Relaxed structures from a DFT study of the aqueous cleavage of the Zn-O bond of Zn(OH)(H2O)2-OZn(OH)(H2O)2 (a cluster model of an oxide of In, Ga, Zn or Sn, such as IGZO or ITO) by water (helped by NH3); 3 further explicit waters, hydrolysis

They can include metastable forms and fragments. Learned potentials proposed many of the starting structures.

The reactants' complex (21 H, 1 N, 11 O and 2 Zn atoms, singlet), relaxed in B3LYP-D4 in a continuum of water:
35
pbc="F F F"
O -0.252 1.554 -3.024
Zn 1.011 0.763 -1.792
O 2.968 0.844 -1.902
O 0.715 -1.266 -1.592
O 0.576 1.316 0.11
Zn 1.645 0.224 1.415
O 1.117 -1.606 0.931
O 1.523 0.673 3.287
O 3.506 0.6 0.57
O -2.566 0.55 -2.421
N -2.04 0.577 0.4
O -1.382 -1.749 1.907
O -0.903 -0.024 4.05
O -1.851 -2.034 -2.112
H 0.002 1.391 -3.944
H 3.277 1.692 -2.251
H 4.151 -0.113 0.693
H 0.884 -1.505 -0.617
H -0.207 -1.567 -1.795
H 1.749 -2.28 1.218
H 0.721 2.265 0.237
H 1.704 1.613 3.435
H -1.056 0.957 0.327
H 3.368 0.706 -0.457
H -3.272 0.924 -2.966
H -1.691 0.977 -2.725
H -2.428 0.504 -0.559
H -2.621 1.206 0.962
H -1.978 -0.352 0.871
H -1.281 -1.214 2.729
H -0.452 -1.785 1.544
H -0.82 -0.427 4.926
H 0.032 0.267 3.802
H -1.926 -2.543 -2.933
H -2.223 -1.139 -2.321

The products' complex (21 H, 1 N, 11 O and 2 Zn atoms, singlet), relaxed in B3LYP-D4 in a continuum of water:
35
pbc="F F F"
O 0.604 1.06 -3.071
Zn 1.178 0.755 -1.224
O 3.081 0.645 -0.727
O 0.655 -1.201 -0.907
O 0.219 1.926 0.071
Zn 1.461 -0.516 2.669
O 0.247 -1.624 1.614
O 2.012 -0.937 4.46
O 3.208 -0.149 1.655
O -1.948 0.643 -3.007
N -2.302 -1.05 0.782
O -2.366 1.52 -0.364
O 0.555 1.314 2.492
O -1.79 -1.846 -1.99
H 0.823 1.959 -3.355
H 3.511 1.51 -0.78
H 3.828 -0.893 1.667
H 0.536 -1.413 0.08
H -0.187 -1.476 -1.343
H 0.323 -2.56 1.847
H 0.462 2.851 -0.076
H 1.286 -1.346 4.952
H -2.372 -0.05 0.469
H 3.16 0.185 0.656
H -2.364 0.874 -3.85
H -0.952 0.857 -3.101
H -3.051 -1.272 1.444
H -1.353 -1.242 1.212
H -2.39 -1.63 -0.065
H -1.403 1.737 -0.189
H -2.371 1.27 -1.314
H 1.041 2.029 2.929
H 0.433 1.603 1.495
H -1.835 -2.543 -2.66
H -1.941 -0.99 -2.472

An intermediate (21 H, 1 N, 11 O and 2 Zn atoms, singlet), relaxed in B3LYP-D4 in a continuum of water:
35
pbc="F F F"
O -1.692 -3.326 0.588
Zn -1.212 -1.473 0.722
O -2.074 -0.383 2.235
O -1.789 -0.41 -0.95
O 0.656 -0.989 1.059
Zn 1.017 0.97 1.127
O -0.657 1.687 1.906
O 1.379 1.668 -0.682
O -2.225 2.126 -0.211
O 0.529 -0.171 -2.315
N 2.635 1.324 2.366
O 0.123 -4.411 -0.987
O -0.285 3.445 -1.706
O 1.902 -2.295 -1.158
H -2.588 -3.43 0.238
H -3.011 -0.177 2.096
H -1.562 0.516 2.209
H -0.999 -0.341 -1.551
H -2.004 0.538 -0.705
H -0.534 2.328 2.619
H 2.314 1.89 -0.798
H 1.209 -1.432 0.381
H -1.65 2.646 -0.82
H -1.68 2.062 0.622
H 0.915 0.573 -1.739
H 0.568 0.14 -3.231
H 2.585 0.77 3.225
H 2.701 2.305 2.65
H 3.521 1.087 1.912
H -0.613 -4.024 -0.415
H -0.294 -4.612 -1.838
H 0.394 2.798 -1.34
H -0.31 3.273 -2.659
H 1.45 -1.611 -1.7
H 1.281 -3.063 -1.148
